Relaxed structures: Pm-3m NbRh3(110) on Fm-3m TiC(100)

4 cells of NbRh3(110) on 9 of TiC(100), with [1-1-2] along [011]; the film is strained by +2.9% and −2.9% in the plane and +0.5% along its normal. The learned potential PET-MAD placed the film on the substrate, for up to three pairs of terminations. DFT then relaxed up to 6 Å on each side of the interface, with the rest of the substrate held and the rest of the film rigid, and the same atoms of each slab alone.

The interface (54 C, 20 Nb, 60 Rh and 54 Ti atoms), relaxed in r2SCAN+rVV10:
188
Lattice="-9.1767 0 0 -3.0589 -9.1767 0 0 0 38.4" pbc="T T F"
C -9.178 -6.118 6.735
C -6.119 -6.118 6.735
C -3.06 -6.118 6.735
C -9.178 -3.059 6.735
C -6.119 -3.059 6.735
C -3.06 -3.059 6.735
C -6.119 0 6.735
C -3.06 0 6.735
C -0.001 0 6.735
Ti -10.708 -7.647 6.836
Ti -7.649 -7.647 6.836
Ti -4.59 -7.647 6.836
Ti -7.649 -4.588 6.836
Ti -4.59 -4.588 6.836
Ti -1.531 -4.588 6.836
Ti -7.649 -1.529 6.836
Ti -4.59 -1.529 6.836
Ti -1.531 -1.529 6.836
Ti -9.178 -9.175 8.925
Ti -6.119 -9.175 8.925
Ti -3.06 -9.175 8.925
C -10.708 -7.648 8.909
C -7.649 -7.648 8.909
C -4.59 -7.648 8.909
Ti -9.178 -6.116 8.925
Ti -6.119 -6.116 8.925
Ti -3.06 -6.116 8.925
C -7.649 -4.589 8.909
C -4.59 -4.589 8.909
C -1.531 -4.589 8.909
Ti -9.178 -3.057 8.925
Ti -6.119 -3.057 8.925
Ti -3.06 -3.057 8.925
C -7.649 -1.53 8.909
C -4.59 -1.53 8.909
C -1.531 -1.53 8.909
Ti -10.707 -7.645 11.07
Ti -7.648 -7.645 11.07
Ti -4.589 -7.645 11.07
C -9.177 -6.119 11.062
C -6.118 -6.119 11.062
C -3.059 -6.119 11.062
Ti -7.648 -4.586 11.07
Ti -4.589 -4.586 11.07
Ti -1.53 -4.586 11.07
C -9.177 -3.06 11.062
C -6.118 -3.06 11.062
C -3.059 -3.06 11.062
Ti -7.648 -1.527 11.07
Ti -4.589 -1.527 11.07
Ti -1.53 -1.527 11.07
C -6.118 -0.001 11.062
C -3.059 -0.001 11.062
C 0 -0.001 11.062
Ti -9.183 -9.169 13.212
Ti -6.111 -9.176 13.217
C -10.701 -7.653 13.229
C -4.591 -7.655 13.243
C -7.642 -7.646 13.236
Ti -9.174 -6.121 13.226
Ti -6.12 -6.119 13.225
Ti -3.055 -6.117 13.222
C -7.64 -4.591 13.232
C -4.584 -4.589 13.243
C -1.531 -4.587 13.239
Ti -9.178 -3.061 13.229
Ti -6.119 -3.07 13.209
Ti -3.046 -3.068 13.216
C -7.645 -1.527 13.232
C -4.584 -1.535 13.248
C -1.528 -1.536 13.229
Ti -9.175 -0.006 13.224
Ti -4.587 -1.54 15.283
Ti -10.709 -7.654 15.361
Ti -7.629 -7.66 15.379
Ti -4.593 -7.654 15.356
C -9.176 -6.124 15.393
C -6.099 -6.121 15.405
C -3.066 -6.127 15.377
Ti -10.699 -4.591 15.381
Ti -7.644 -4.612 15.367
Ti -4.573 -4.585 15.37
C -9.163 -3.058 15.374
C -6.098 -3.059 15.399
Ti -7.625 -1.521 15.362
Ti -1.544 -1.537 15.384
C -6.089 -0.007 15.399
C -3.076 -0.028 15.4
C -0.005 -0.005 15.401
C -3.072 -3.059 15.454
Ti -9.11 -3.021 17.43
Ti -9.163 -9.097 17.479
C -10.69 -7.67 17.521
Ti -3.05 -6.207 17.451
Ti -9.213 -6.111 17.475
Ti -6.089 -6.11 17.496
C -7.642 -4.61 17.545
Ti -6.202 -3.086 17.462
C -1.518 -1.535 17.547
Ti -3.053 -0.022 17.502
Ti -0.008 -0.025 17.477
C -7.616 -7.669 17.61
C -4.637 -7.692 17.632
C -10.694 -4.591 17.559
Ti -3.004 -3.123 17.575
C -7.635 -1.532 17.56
C -4.55 -4.603 17.742
C -4.699 -1.586 18.316
Rh -10.99 -7.908 19.524
Rh -6.536 -7.769 19.53
Rh -7.816 -5.367 19.5
Rh -10.144 -3.943 19.465
Rh -6.661 -1.287 19.481
Rh -1.754 -1.279 19.542
Rh -4.954 -3.416 19.575
Rh -3.418 -5.412 19.679
Nb -4.165 -1.035 20.468
Nb -4.152 -7.9 20.748
Rh -8.736 -7.976 20.889
Nb -7.349 -3.358 20.93
Rh -8.78 -1.009 20.912
Nb -10.247 -5.851 20.962
Rh -5.654 -5.654 20.957
Rh -2.748 -3.205 21.071
Rh -6.447 -7.962 22.208
Rh -7.99 -5.643 22.245
Rh -9.577 -3.363 22.212
Rh -6.44 -1.077 22.198
Rh -1.913 -1.01 22.233
Rh -11.063 -7.984 22.257
Rh -3.4 -5.67 22.294
Rh -5.001 -3.349 22.26
Nb -8.757 -7.958 23.562
Rh -4.182 -7.954 23.582
Rh -10.3 -5.664 23.622
Nb -5.706 -5.655 23.596
Rh -7.267 -3.359 23.602
Nb -8.768 -1.081 23.558
Rh -4.189 -1.063 23.603
Nb -2.668 -3.341 23.652
Rh -11.068 -7.949 24.973
Rh -6.48 -7.949 24.973
Rh -8.009 -5.655 24.973
Rh -3.421 -5.655 24.973
Rh -9.539 -3.361 24.973
Rh -4.95 -3.361 24.973
Rh -6.48 -1.067 24.973
Rh -1.892 -1.067 24.973
Rh -8.774 -7.949 26.344
Nb -4.186 -7.949 26.344
Nb -10.303 -5.655 26.344
Rh -5.715 -5.655 26.344
Nb -7.245 -3.361 26.344
Rh -2.656 -3.361 26.344
Rh -8.774 -1.067 26.344
Nb -4.186 -1.067 26.344
Rh -11.069 -7.951 27.713
Rh -6.48 -7.947 27.714
Rh -8.011 -5.657 27.713
Rh -3.421 -5.653 27.714
Rh -9.539 -3.358 27.714
Rh -4.952 -3.363 27.713
Rh -6.48 -1.064 27.714
Rh -1.893 -1.069 27.713
Rh -4.187 -7.952 29.092
Nb -8.776 -7.948 29.082
Rh -10.305 -5.658 29.092
Nb -5.717 -5.654 29.082
Rh -7.246 -3.364 29.092
Nb -2.658 -3.359 29.082
Nb -8.776 -1.065 29.082
Rh -4.187 -1.069 29.092
Rh -6.469 -7.961 30.516
Rh -11.082 -7.938 30.513
Rh -3.41 -5.667 30.516
Rh -8.023 -5.644 30.513
Rh -9.528 -3.373 30.516
Rh -4.964 -3.35 30.513
Rh -6.469 -1.079 30.516
Rh -1.905 -1.056 30.513
Nb -4.186 -7.951 31.613
Nb -10.304 -5.656 31.613
Nb -7.245 -3.362 31.613
Nb -4.186 -1.068 31.613
Rh -8.776 -7.953 31.704
Rh -5.717 -5.659 31.704
Rh -2.658 -3.364 31.704
Rh -8.776 -1.07 31.704

The strained slab of Pm-3m NbRh3(110) alone (20 Nb and 60 Rh atoms), relaxed in r2SCAN+rVV10:
80
Lattice="-9.1767 0 0 -3.0589 -9.1767 0 0 0 25.6" pbc="T T F"
Rh -11.067 -8.003 6.769
Rh -6.409 -8.038 6.768
Rh -8.008 -5.709 6.768
Rh -3.349 -5.744 6.769
Rh -9.467 -3.45 6.768
Rh -4.95 -3.414 6.769
Rh -6.409 -1.156 6.769
Rh -1.89 -1.12 6.769
Nb -4.15 -8.021 7.947
Nb -10.268 -5.725 7.946
Nb -7.209 -3.433 7.947
Nb -4.15 -1.137 7.946
Rh -8.738 -8.02 8.053
Rh -5.679 -5.726 8.053
Rh -2.62 -3.432 8.053
Rh -8.738 -1.138 8.053
Rh -11.03 -8.012 9.4
Rh -6.445 -8.028 9.4
Rh -7.971 -5.718 9.4
Rh -3.386 -5.734 9.4
Rh -9.504 -3.439 9.4
Rh -4.912 -3.424 9.4
Rh -6.445 -1.145 9.4
Rh -1.854 -1.13 9.4
Nb -8.738 -8.02 10.722
Rh -4.149 -8.02 10.736
Rh -10.267 -5.726 10.736
Nb -5.679 -5.725 10.722
Rh -7.208 -3.432 10.736
Nb -2.62 -3.432 10.722
Nb -8.738 -1.137 10.722
Rh -4.149 -1.138 10.736
Rh -11.032 -8.02 12.101
Rh -6.443 -8.02 12.101
Rh -7.973 -5.726 12.101
Rh -3.385 -5.726 12.101
Rh -9.502 -3.432 12.101
Rh -4.914 -3.432 12.101
Rh -6.443 -1.138 12.101
Rh -1.855 -1.138 12.101
Rh -8.738 -8.02 13.472
Nb -4.149 -8.02 13.472
Nb -10.267 -5.726 13.472
Rh -5.679 -5.726 13.472
Nb -7.208 -3.432 13.472
Rh -2.62 -3.432 13.472
Rh -8.738 -1.138 13.472
Nb -4.149 -1.138 13.472
Rh -11.033 -8.022 14.841
Rh -6.444 -8.018 14.841
Rh -7.974 -5.728 14.841
Rh -3.385 -5.724 14.841
Rh -9.503 -3.43 14.841
Rh -4.915 -3.434 14.841
Rh -6.444 -1.136 14.841
Rh -1.856 -1.14 14.841
Nb -8.74 -8.019 16.21
Rh -4.151 -8.023 16.22
Rh -10.268 -5.729 16.22
Nb -5.681 -5.725 16.21
Rh -7.21 -3.435 16.22
Nb -2.622 -3.431 16.21
Nb -8.74 -1.136 16.21
Rh -4.151 -1.141 16.22
Rh -11.045 -8.009 17.64
Rh -6.433 -8.032 17.643
Rh -7.986 -5.715 17.64
Rh -3.374 -5.738 17.643
Rh -9.492 -3.444 17.643
Rh -4.927 -3.421 17.64
Rh -6.433 -1.15 17.643
Rh -1.868 -1.127 17.64
Nb -4.149 -8.022 18.741
Nb -10.267 -5.728 18.741
Nb -7.208 -3.433 18.741
Nb -4.149 -1.139 18.741
Rh -8.739 -8.024 18.832
Rh -5.681 -5.73 18.832
Rh -2.622 -3.436 18.832
Rh -8.739 -1.141 18.832

The interface (54 C, 20 Nb, 60 Rh and 54 Ti atoms), relaxed in r2SCAN+rVV10:
188
Lattice="-9.1767 0 0 -3.0589 -9.1767 0 0 0 38.4" pbc="T T F"
C -9.178 -6.118 6.687
C -6.119 -6.118 6.687
C -3.06 -6.118 6.687
C -9.178 -3.059 6.687
C -6.119 -3.059 6.687
C -3.06 -3.059 6.687
C -6.119 0 6.687
C -3.06 0 6.687
C -0.001 0 6.687
Ti -10.708 -7.647 6.788
Ti -7.649 -7.647 6.788
Ti -4.59 -7.647 6.788
Ti -7.649 -4.588 6.788
Ti -4.59 -4.588 6.788
Ti -1.531 -4.588 6.788
Ti -7.649 -1.529 6.788
Ti -4.59 -1.529 6.788
Ti -1.531 -1.529 6.788
Ti -9.178 -9.175 8.877
Ti -6.119 -9.175 8.877
Ti -3.06 -9.175 8.877
C -10.708 -7.648 8.861
C -7.649 -7.648 8.861
C -4.59 -7.648 8.861
Ti -9.178 -6.116 8.877
Ti -6.119 -6.116 8.877
Ti -3.06 -6.116 8.877
C -7.649 -4.589 8.861
C -4.59 -4.589 8.861
C -1.531 -4.589 8.861
Ti -9.178 -3.057 8.877
Ti -6.119 -3.057 8.877
Ti -3.06 -3.057 8.877
C -7.649 -1.53 8.861
C -4.59 -1.53 8.861
C -1.531 -1.53 8.861
Ti -10.707 -7.645 11.022
Ti -7.648 -7.645 11.022
Ti -4.589 -7.645 11.022
C -9.177 -6.119 11.014
C -6.118 -6.119 11.014
C -3.059 -6.119 11.014
Ti -7.648 -4.586 11.022
Ti -4.589 -4.586 11.022
Ti -1.53 -4.586 11.022
C -9.177 -3.06 11.014
C -6.118 -3.06 11.014
C -3.059 -3.06 11.014
Ti -7.648 -1.527 11.022
Ti -4.589 -1.527 11.022
Ti -1.53 -1.527 11.022
C -6.118 -0.001 11.014
C -3.059 -0.001 11.014
C 0 -0.001 11.014
Ti -9.178 -9.172 13.165
Ti -6.121 -9.175 13.164
Ti -3.058 -9.174 13.167
C -10.71 -7.645 13.194
C -7.65 -7.646 13.191
C -4.588 -7.643 13.197
Ti -9.178 -6.117 13.176
Ti -6.122 -6.119 13.167
Ti -3.057 -6.116 13.167
C -7.646 -4.589 13.194
C -4.591 -4.591 13.197
C -1.53 -4.588 13.191
Ti -9.178 -3.062 13.165
Ti -6.121 -3.06 13.167
Ti -3.058 -3.059 13.164
C -7.649 -1.529 13.183
C -4.585 -1.523 13.189
C -1.535 -1.534 13.189
C -6.104 -9.163 15.34
Ti -10.718 -7.648 15.325
Ti -7.648 -7.648 15.311
Ti -4.583 -7.639 15.295
Ti -7.639 -4.586 15.325
Ti -4.597 -4.596 15.295
Ti -1.533 -4.588 15.311
C -3.077 -3.072 15.339
C -6.105 -3.046 15.326
Ti -7.649 -1.529 15.281
Ti -4.582 -1.52 15.299
Ti -1.54 -1.538 15.299
C -0.017 -0.011 15.326
C -9.184 -9.173 15.363
C -9.178 -6.117 15.363
C -6.119 -6.127 15.372
C -3.061 -6.108 15.373
C -9.173 -3.062 15.363
Ti -9.213 -9.163 17.408
Ti -6.071 -9.166 17.394
Ti -9.178 -6.117 17.443
Ti -6.173 -6.116 17.434
Ti -3.008 -6.122 17.439
Ti -9.146 -3.072 17.409
Ti -3.11 -3.07 17.392
Ti -6.089 -2.979 17.386
Ti -0.032 -0.079 17.384
C -10.749 -7.651 17.574
C -7.659 -7.698 17.615
C -7.608 -4.585 17.572
C -1.523 -4.538 17.614
C -1.583 -1.558 17.592
C -7.65 -1.529 17.592
C -4.54 -1.501 17.593
C -4.537 -7.613 17.775
C -4.646 -4.622 17.776
Rh -2.964 -8.115 19.479
Rh -6.237 -4.134 19.472
Rh -3.068 -1.534 19.478
Nb -7.612 -8.298 19.72
Nb -1.58 -3.951 19.72
Nb -7.657 -1.533 19.729
Nb -4.6 -6.122 19.762
Rh -9.191 -6.131 19.872
Rh -9.944 -8.46 20.904
Rh -5.313 -8.443 20.928
Rh -8.434 -3.792 20.898
Rh -3.886 -3.804 20.927
Rh -5.359 -1.561 20.857
Rh -0.78 -1.512 20.859
Rh -6.896 -6.201 21.018
Rh -2.307 -6.046 21.018
Nb -3.06 -8.441 22.317
Nb -6.139 -3.809 22.315
Nb -3.07 -1.534 22.286
Rh -7.651 -8.451 22.379
Rh -4.6 -6.124 22.382
Rh -1.549 -3.796 22.379
Rh -7.658 -1.537 22.372
Nb -9.189 -6.122 22.469
Rh -9.953 -8.42 23.706
Rh -5.352 -8.425 23.702
Rh -6.885 -6.131 23.736
Rh -2.315 -6.119 23.736
Rh -8.423 -3.83 23.704
Rh -3.848 -3.824 23.701
Rh -5.36 -1.55 23.684
Rh -0.78 -1.522 23.684
Nb -7.659 -8.419 25.075
Rh -3.07 -8.419 25.075
Rh -9.188 -6.124 25.075
Nb -4.6 -6.124 25.075
Rh -6.129 -3.83 25.075
Nb -1.541 -3.83 25.075
Nb -7.659 -1.536 25.075
Rh -3.07 -1.536 25.075
Rh -9.953 -8.419 26.446
Rh -5.364 -8.419 26.446
Rh -6.894 -6.124 26.446
Rh -2.306 -6.124 26.446
Rh -8.423 -3.83 26.446
Rh -3.835 -3.83 26.446
Rh -5.364 -1.536 26.446
Rh -0.776 -1.536 26.446
Rh -7.659 -8.419 27.784
Nb -3.072 -8.415 27.823
Nb -9.19 -6.12 27.823
Rh -4.6 -6.125 27.784
Nb -6.131 -3.826 27.823
Rh -1.541 -3.83 27.784
Rh -7.659 -1.536 27.784
Nb -3.072 -1.532 27.823
Rh -9.955 -8.42 29.151
Rh -5.365 -8.416 29.15
Rh -6.896 -6.126 29.151
Rh -2.306 -6.122 29.15
Rh -8.424 -3.827 29.15
Rh -3.838 -3.831 29.151
Rh -5.365 -1.533 29.15
Rh -0.779 -1.537 29.151
Rh -3.072 -8.417 30.486
Rh -9.19 -6.123 30.486
Rh -6.131 -3.829 30.486
Rh -3.072 -1.534 30.486
Nb -7.662 -8.414 30.584
Nb -4.603 -6.12 30.584
Nb -1.544 -3.826 30.584
Nb -7.662 -1.532 30.584
Rh -9.923 -8.432 31.779
Rh -5.396 -8.41 31.779
Rh -6.864 -6.138 31.779
Rh -2.337 -6.116 31.779
Rh -8.455 -3.821 31.779
Rh -3.805 -3.843 31.779
Rh -5.396 -1.527 31.779
Rh -0.746 -1.549 31.779

The strained slab of Pm-3m NbRh3(110) alone (20 Nb and 60 Rh atoms), relaxed in r2SCAN+rVV10:
80
Lattice="-9.1767 0 0 -3.0589 -9.1767 0 0 0 25.6" pbc="T T F"
Rh -3.082 -8.419 6.749
Rh -9.199 -6.125 6.749
Rh -6.14 -3.831 6.749
Rh -3.082 -1.536 6.749
Nb -7.67 -8.419 6.87
Nb -4.611 -6.125 6.87
Nb -1.552 -3.831 6.87
Nb -7.67 -1.537 6.87
Rh -9.962 -8.424 7.928
Rh -5.377 -8.416 7.927
Rh -6.903 -6.13 7.928
Rh -2.318 -6.121 7.927
Rh -8.436 -3.827 7.927
Rh -3.844 -3.836 7.928
Rh -5.377 -1.533 7.927
Rh -0.785 -1.542 7.928
Rh -7.669 -8.42 9.365
Nb -3.081 -8.419 9.4
Nb -9.199 -6.125 9.4
Rh -4.61 -6.126 9.365
Nb -6.14 -3.831 9.4
Rh -1.551 -3.831 9.365
Rh -7.669 -1.537 9.365
Nb -3.081 -1.537 9.4
Rh -9.956 -8.417 10.762
Rh -5.383 -8.423 10.761
Rh -6.897 -6.122 10.762
Rh -2.324 -6.128 10.761
Rh -8.442 -3.834 10.761
Rh -3.838 -3.828 10.762
Rh -5.383 -1.54 10.761
Rh -0.779 -1.534 10.762
Nb -7.669 -8.419 12.129
Rh -3.081 -8.419 12.129
Rh -9.198 -6.125 12.129
Nb -4.61 -6.125 12.129
Rh -6.14 -3.831 12.129
Nb -1.551 -3.831 12.129
Nb -7.669 -1.537 12.129
Rh -3.081 -1.537 12.129
Rh -9.963 -8.419 13.5
Rh -5.375 -8.419 13.5
Rh -6.904 -6.125 13.5
Rh -2.316 -6.125 13.5
Rh -8.434 -3.831 13.5
Rh -3.845 -3.831 13.5
Rh -5.375 -1.537 13.5
Rh -0.787 -1.537 13.5
Rh -7.669 -8.419 14.838
Rh -4.611 -6.125 14.838
Rh -1.552 -3.831 14.838
Rh -7.669 -1.537 14.838
Nb -3.083 -8.415 14.877
Nb -9.201 -6.121 14.877
Nb -6.142 -3.827 14.877
Nb -3.083 -1.533 14.877
Rh -9.966 -8.421 16.205
Rh -5.375 -8.416 16.204
Rh -6.907 -6.126 16.205
Rh -2.316 -6.122 16.204
Rh -8.434 -3.828 16.204
Rh -3.848 -3.832 16.205
Rh -5.375 -1.534 16.204
Rh -0.789 -1.538 16.205
Rh -3.083 -8.418 17.54
Rh -9.2 -6.124 17.54
Rh -6.141 -3.829 17.54
Rh -3.083 -1.535 17.54
Nb -7.672 -8.415 17.638
Nb -4.613 -6.121 17.638
Nb -1.554 -3.827 17.638
Nb -7.672 -1.533 17.638
Rh -9.933 -8.432 18.833
Rh -5.406 -8.411 18.833
Rh -6.874 -6.138 18.833
Rh -2.347 -6.116 18.833
Rh -8.465 -3.822 18.833
Rh -3.815 -3.844 18.833
Rh -5.406 -1.528 18.833
Rh -0.756 -1.55 18.833

The interface (54 C, 20 Nb, 60 Rh and 54 Ti atoms), relaxed in r2SCAN+rVV10:
188
Lattice="-9.1767 0 0 -3.0589 -9.1767 0 0 0 40.32" pbc="T T F"
C -9.178 -6.118 7.308
C -6.119 -6.118 7.308
C -3.06 -6.118 7.308
C -9.178 -3.059 7.308
C -6.119 -3.059 7.308
C -3.06 -3.059 7.308
C -6.119 0 7.308
C -3.06 0 7.308
C -0.001 0 7.308
Ti -10.708 -7.647 7.409
Ti -7.649 -7.647 7.409
Ti -4.59 -7.647 7.409
Ti -7.649 -4.588 7.409
Ti -4.59 -4.588 7.409
Ti -1.531 -4.588 7.409
Ti -7.649 -1.529 7.409
Ti -4.59 -1.529 7.409
Ti -1.531 -1.529 7.409
Ti -9.178 -9.175 9.498
Ti -6.119 -9.175 9.498
Ti -3.06 -9.175 9.498
C -10.708 -7.648 9.482
C -7.649 -7.648 9.482
C -4.59 -7.648 9.482
Ti -9.178 -6.116 9.498
Ti -6.119 -6.116 9.498
Ti -3.06 -6.116 9.498
C -7.649 -4.589 9.482
C -4.59 -4.589 9.482
C -1.531 -4.589 9.482
Ti -9.178 -3.057 9.498
Ti -6.119 -3.057 9.498
Ti -3.06 -3.057 9.498
C -7.649 -1.53 9.482
C -4.59 -1.53 9.482
C -1.531 -1.53 9.482
Ti -10.707 -7.645 11.642
Ti -7.648 -7.645 11.642
Ti -4.589 -7.645 11.642
C -9.177 -6.119 11.635
C -6.118 -6.119 11.635
C -3.059 -6.119 11.635
Ti -7.648 -4.586 11.642
Ti -4.589 -4.586 11.642
Ti -1.53 -4.586 11.642
C -9.177 -3.06 11.635
C -6.118 -3.06 11.635
C -3.059 -3.06 11.635
Ti -7.648 -1.527 11.642
Ti -4.589 -1.527 11.642
Ti -1.53 -1.527 11.642
C -6.118 -0.001 11.635
C -3.059 -0.001 11.635
C 0 -0.001 11.635
C -10.705 -7.651 13.792
C -7.647 -7.648 13.798
C -4.595 -7.648 13.819
Ti -9.173 -6.125 13.779
Ti -6.118 -6.119 13.797
Ti -3.065 -6.115 13.792
C -7.641 -4.588 13.818
C -4.59 -4.586 13.788
C -1.535 -4.585 13.809
Ti -6.114 -3.059 13.798
Ti -3.062 -3.057 13.8
Ti -9.176 -3.05 13.796
C -7.647 -1.53 13.805
C -4.587 -1.529 13.824
C -1.528 -1.532 13.801
Ti -9.178 -0.009 13.794
Ti -6.119 0 13.806
Ti -3.062 -0.002 13.798
Ti -10.723 -7.656 15.918
Ti -4.598 -7.654 15.923
C -9.178 -6.104 15.913
Ti -7.643 -4.588 15.914
Ti -4.59 -4.588 15.946
Ti -1.527 -4.582 15.907
Ti -4.591 -1.522 15.946
Ti -7.643 -7.647 15.954
C -6.121 -6.122 15.987
C -3.071 -6.123 15.958
C -9.168 -3.079 15.985
C -6.118 -3.054 15.978
C -3.052 -3.056 15.986
Ti -7.634 -1.537 15.96
Ti -1.536 -1.531 15.955
C -6.108 -0.006 15.983
C -3.064 0.001 16.003
C -0.009 -0.001 15.95
Ti -9.226 -6.125 17.93
C -10.738 -7.646 18.025
Ti -3.083 -6.127 18.025
C -4.578 -4.591 18.019
Ti -0.007 -0.005 18.012
Ti -9.182 -9.151 18.106
Ti -6.125 -9.167 18.097
C -7.656 -7.646 18.111
Ti -6.097 -6.135 18.09
Ti -9.149 -3.072 18.074
Ti -3.018 -3.058 18.075
Ti -6.12 -3.044 18.056
C -7.643 -1.519 18.1
C -1.522 -1.545 18.069
C -4.602 -7.675 18.312
C -10.685 -4.613 18.256
C -4.593 -1.516 18.31
C -7.634 -4.583 18.39
Rh -7.995 -6.693 19.923
Rh -4.54 -4.431 19.938
Rh -10.924 -7.535 20.002
Rh -1.306 -1.492 20.03
Rh -7.773 -1.442 20.104
Nb -10.474 -5.106 20.379
Nb -4.299 -8.111 20.541
Nb -4.71 -1.717 20.453
Nb -7.286 -4.061 20.599
Rh -8.891 -8.721 21.073
Rh -5.824 -6.152 21.209
Rh -2.755 -3.297 21.297
Rh -3.321 -5.939 22.004
Rh -9.373 -3.297 21.971
Rh -8.272 -5.912 22.348
Rh -11.178 -8.473 22.372
Rh -6.66 -8.303 22.354
Rh -5.133 -3.767 22.374
Rh -6.688 -1.655 22.427
Rh -1.989 -1.131 22.409
Rh -4.3 -8.145 23.637
Rh -4.319 -1.48 23.619
Nb -8.929 -8.418 23.699
Rh -10.46 -6.084 23.682
Nb -5.894 -6.049 23.741
Rh -7.407 -3.806 23.724
Nb -8.958 -1.354 23.744
Nb -2.748 -3.791 23.773
Rh -9.686 -3.753 25.026
Rh -11.226 -8.306 25.082
Rh -6.615 -8.345 25.059
Rh -8.173 -6.065 25.073
Rh -3.567 -6 25.058
Rh -5.097 -3.746 25.076
Rh -6.608 -1.462 25.095
Rh -2.06 -1.461 25.081
Rh -8.922 -8.332 26.427
Nb -4.333 -8.332 26.427
Nb -10.451 -6.038 26.427
Rh -5.863 -6.038 26.427
Nb -7.392 -3.744 26.427
Rh -2.804 -3.744 26.427
Rh -8.922 -1.45 26.427
Nb -4.333 -1.45 26.427
Rh -11.215 -8.334 27.782
Rh -6.625 -8.338 27.774
Rh -8.156 -6.039 27.782
Rh -3.566 -6.044 27.774
Rh -9.684 -3.75 27.774
Rh -5.097 -3.745 27.782
Rh -6.625 -1.456 27.774
Rh -2.038 -1.451 27.782
Rh -4.335 -8.327 29.145
Rh -10.453 -6.033 29.145
Rh -7.394 -3.739 29.145
Rh -4.335 -1.445 29.145
Nb -8.925 -8.329 29.176
Nb -5.866 -6.035 29.176
Nb -2.808 -3.741 29.176
Nb -8.925 -1.447 29.176
Rh -11.225 -8.329 30.502
Rh -6.643 -8.305 30.503
Rh -8.166 -6.035 30.502
Rh -3.584 -6.011 30.503
Rh -9.702 -3.717 30.503
Rh -5.107 -3.74 30.502
Rh -6.643 -1.423 30.503
Rh -2.048 -1.446 30.502
Rh -8.927 -8.319 31.827
Nb -4.398 -8.283 31.84
Nb -10.516 -5.989 31.84
Rh -5.868 -6.025 31.827
Nb -7.457 -3.695 31.84
Rh -2.809 -3.731 31.827
Rh -8.927 -1.436 31.827
Nb -4.398 -1.401 31.84
Rh -11.417 -8.015 33.068
Rh -8.358 -5.721 33.068
Rh -5.299 -3.427 33.068
Rh -2.24 -1.133 33.068

The strained slab of Pm-3m NbRh3(110) alone (20 Nb and 60 Rh atoms), relaxed in r2SCAN+rVV10:
80
Lattice="-9.1767 0 0 -3.0589 -9.1767 0 0 0 26.88" pbc="T T F"
Rh -11.324 -8.233 6.789
Rh -8.307 -5.666 6.811
Rh -5.219 -3.681 6.777
Rh -6.614 -1.396 6.781
Nb -10.474 -6.091 8.043
Rh -5.89 -6.062 8.046
Nb -7.436 -3.628 8.002
Rh -8.894 -8.286 8.051
Nb -4.319 -8.193 8.13
Rh -2.81 -3.747 8.078
Nb -4.416 -1.55 8.084
Rh -8.952 -1.438 8.075
Rh -6.638 -8.361 9.335
Rh -3.584 -6.033 9.334
Rh -2.059 -1.416 9.293
Rh -11.207 -8.306 9.396
Rh -8.155 -6.05 9.396
Rh -5.098 -3.76 9.372
Rh -9.709 -3.724 9.364
Rh -6.646 -1.404 9.403
Nb -8.914 -8.287 10.73
Rh -4.34 -8.344 10.713
Nb -5.872 -6.083 10.721
Rh -10.463 -6.006 10.716
Rh -7.395 -3.731 10.721
Nb -2.803 -3.705 10.72
Nb -8.95 -1.478 10.723
Rh -4.346 -1.428 10.708
Rh -11.225 -8.329 12.111
Rh -6.627 -8.344 12.113
Rh -8.158 -6.024 12.11
Rh -3.564 -6.035 12.105
Rh -5.104 -3.751 12.098
Rh -9.687 -3.744 12.107
Rh -6.638 -1.445 12.104
Rh -2.058 -1.444 12.102
Rh -8.925 -8.335 13.467
Nb -4.336 -8.335 13.467
Nb -10.454 -6.041 13.467
Rh -5.866 -6.041 13.467
Nb -7.395 -3.747 13.467
Rh -2.807 -3.747 13.467
Rh -8.925 -1.453 13.467
Nb -4.336 -1.453 13.467
Rh -11.218 -8.336 14.822
Rh -6.628 -8.341 14.814
Rh -8.159 -6.042 14.822
Rh -3.569 -6.047 14.814
Rh -9.687 -3.752 14.814
Rh -5.1 -3.748 14.822
Rh -6.628 -1.458 14.814
Rh -2.041 -1.454 14.822
Nb -8.928 -8.332 16.215
Rh -4.338 -8.33 16.184
Rh -10.456 -6.036 16.184
Nb -5.869 -6.038 16.215
Rh -7.397 -3.741 16.184
Nb -2.811 -3.744 16.215
Nb -8.928 -1.45 16.215
Rh -4.338 -1.447 16.184
Rh -11.228 -8.331 17.541
Rh -6.646 -8.308 17.543
Rh -8.169 -6.037 17.541
Rh -3.587 -6.014 17.543
Rh -9.705 -3.72 17.543
Rh -5.11 -3.743 17.541
Rh -6.646 -1.425 17.543
Rh -2.051 -1.449 17.541
Rh -8.93 -8.322 18.867
Nb -4.401 -8.286 18.88
Nb -10.519 -5.992 18.88
Rh -5.871 -6.027 18.867
Nb -7.46 -3.697 18.88
Rh -2.812 -3.733 18.867
Rh -8.93 -1.439 18.867
Nb -4.401 -1.403 18.88
Rh -11.42 -8.018 20.107
Rh -8.361 -5.724 20.107
Rh -5.302 -3.43 20.107
Rh -2.243 -1.135 20.107
